Relaxed crystal structures

Rb2BaCu (P-3m1), relaxed in r2SCAN:
{"group": "P-3m1", "cell": {"a": 4.639, "c": 25.667}, "sites": [["Ba", "2c", 0, 0, 0.077], ["Cu", "2d", "1/3", "2/3", 0.0001], ["Rb", "2d", "1/3", "2/3", 0.2432], ["Rb", "2d", "1/3", "2/3", 0.5848]]}

Rb2BaCu (P-3m1), relaxed in LDA:
{"group": "P-3m1", "cell": {"a": 4.438, "c": 24.001}, "sites": [["Ba", "2c", 0, 0, 0.0802], ["Cu", "2d", "1/3", "2/3", 0.0001], ["Rb", "2d", "1/3", "2/3", 0.2446], ["Rb", "2d", "1/3", "2/3", 0.5851]]}

Rb2RaCu (P-3m1), relaxed in r2SCAN:
{"group": "P-3m1", "cell": {"a": 4.695, "c": 25.909}, "sites": [["Ra", "2c", 0, 0, 0.0794], ["Cu", "2d", "1/3", "2/3", 0.0001], ["Rb", "2d", "1/3", "2/3", 0.2466], ["Rb", "2d", "1/3", "2/3", 0.5839]]}

RaCu (P63/mmc), relaxed in r2SCAN:
{"group": "P6_3/mmc", "cell": {"a": 4.534, "c": 17.14}, "sites": [["Ra", "4f", "1/3", "2/3", 0.1256], ["Cu", "2b", 0, 0, 0.25], ["Cu", "2d", "1/3", "2/3", 0.75]]}

Cs7Cu3As2 (P-3m1), relaxed in r2SCAN:
{"group": "P-3m1", "cell": {"a": 6.193, "c": 22.844}, "sites": [["Cu", "3e", 0.5, 0, 0], ["As", "2d", "1/3", "2/3", 0.0656], ["Cs", "2c", 0, 0, 0.0861], ["Cs", "2d", "1/3", "2/3", 0.8502], ["Cs", "2d", "1/3", "2/3", 0.3181], ["Cs", "1b", 0, 0, 0.5]]}

RbKBaCu (P-3m1), relaxed in r2SCAN:
{"group": "P-3m1", "cell": {"a": 4.589, "c": 24.98}, "sites": [["Ba", "2c", 0, 0, 0.0799], ["Cu", "2d", "1/3", "2/3", 0.0001], ["Rb", "2d", "1/3", "2/3", 0.251], ["K", "2d", "1/3", "2/3", 0.5795]]}

Ba2CuAu (P63/mmc), relaxed in r2SCAN:
{"group": "P6_3/mmc", "cell": {"a": 4.619, "c": 16.601}, "sites": [["Ba", "4f", "1/3", "2/3", 0.1261], ["Cu", "2b", 0, 0, 0.25], ["Au", "2d", "1/3", "2/3", 0.75]]}

Rb3Ba2Cu2 (P-6m2), relaxed in r2SCAN:
{"group": "P-6m2", "cell": {"a": 4.605, "c": 21.363}, "sites": [["Ba", "2g", 0, 0, 0.0931], ["Cu", "1c", "1/3", "2/3", 0], ["Cu", "1e", "2/3", "1/3", 0], ["Rb", "2h", "1/3", "2/3", 0.2935], ["Rb", "1f", "2/3", "1/3", 0.5]]}

Rb3KBa2Cu2 (P3m1), relaxed in r2SCAN:
{"group": "P3m1", "cell": {"a": 4.613, "c": 25.328}, "sites": [["Ba", "1a", 0, 0, 0.0784], ["Ba", "1a", 0, 0, 0.9216], ["Cu", "1b", "1/3", "2/3", 0.0001], ["Cu", "1c", "2/3", "1/3", -0.0001], ["Rb", "1b", "1/3", "2/3", 0.2471], ["Rb", "1c", "2/3", "1/3", 0.4219], ["K", "1b", "1/3", "2/3", 0.5862], ["Rb", "1c", "2/3", "1/3", 0.7529]]}

Rb3KBa2Cu2 (P3), relaxed in r2SCAN:
{"group": "P3", "cell": {"a": 8.95, "c": 29.336}, "sites": [["Ba", "1a", 0, 0, 0.0693], ["Ba", "3d", 0.499, 0.0001, 0.0698], ["Ba", "1a", 0, 0, 0.9299], ["Ba", "3d", 0.4954, -0.0001, 0.9308], ["Cu", "1b", "1/3", "2/3", 0], ["Cu", "1c", "2/3", "1/3", 0], ["Cu", "3d", 0.1676, 0.3336, -0.0001], ["Cu", "3d", 0.8341, 0.6665, -0.0001], ["K", "1c", "2/3", "1/3", 0.2121], ["K", "3d", 0.1818, 0.3332, 0.2086], ["Rb", "3d", 0.337, 0.0045, 0.3538], ["Rb", "3d", 0.6675, 0.0006, 0.4966], ["Rb", "3d", 0.3342, 0.0007, 0.6391], ["Rb", "3d", 0.6718, -0.0005, 0.7834]]}

Rb3KBa2Cu2 (P-3m1), relaxed in r2SCAN:
{"group": "P-3m1", "cell": {"a": 4.609, "c": 50.748}, "sites": [["Ba", "2d", "1/3", "2/3", 0.0416], ["Ba", "2d", "1/3", "2/3", 0.1203], ["Cu", "2c", 0, 0, 0.0814], ["Cu", "2d", "1/3", "2/3", 0.9187], ["K", "2c", 0, 0, 0.2009], ["Rb", "2d", "1/3", "2/3", 0.7158], ["Rb", "2d", "1/3", "2/3", 0.3704], ["Rb", "2d", "1/3", "2/3", 0.5431]]}
